Relaxed structures: KMo2AgC2

One point defect at a time was put into KMo2AgC2: C vacancy; Mo vacancy. The perfect cell has 24 atoms. Its lattice was held, and the atoms relaxed.

A neutral C vacancy in KMo2AgC2 (P-6m2), 24-atom cell, relaxed in PBE (Quantum ESPRESSO):
{"group": "P3m1", "cell": {"a": 6.315, "c": 10.978}, "sites": [["Ag", "1c", "2/3", "1/3", 0.493], ["Ag", "3d", 0.165, 0.3301, 0.4991], ["C", "1b", "1/3", "2/3", 0.7903], ["C", "3d", 0.3361, 0.1681, 0.794], ["C", "3d", 0.3446, 0.1723, 0.2106], ["K", "1c", "2/3", "1/3", 0.0017], ["K", "3d", 0.1676, 0.3353, 0.9985], ["Mo", "1a", 0, 0, 0.2773], ["Mo", "1a", 0, 0, 0.7167], ["Mo", "3d", 0.0002, 0.5001, 0.7151], ["Mo", "3d", 0.0131, 0.5065, 0.2851]]}

A neutral Mo vacancy in KMo2AgC2 (P-6m2), 24-atom cell, relaxed in PBE (Quantum ESPRESSO):
{"group": "P3m1", "cell": {"a": 6.315, "c": 10.978}, "sites": [["Ag", "1c", "2/3", "1/3", 0.5064], ["Ag", "3d", 0.1638, 0.3275, 0.4989], ["C", "1b", "1/3", "2/3", 0.2024], ["C", "1b", "1/3", "2/3", 0.7925], ["C", "3d", 0.3374, 0.1687, 0.2078], ["C", "3d", 0.3691, 0.1846, 0.7951], ["K", "1c", "2/3", "1/3", 0.0064], ["K", "3d", 0.1642, 0.3284, 0.9937], ["Mo", "1a", 0, 0, 0.281], ["Mo", "3d", 0.0054, 0.5027, 0.2842], ["Mo", "3d", 0.503, 0.0059, 0.7189]]}
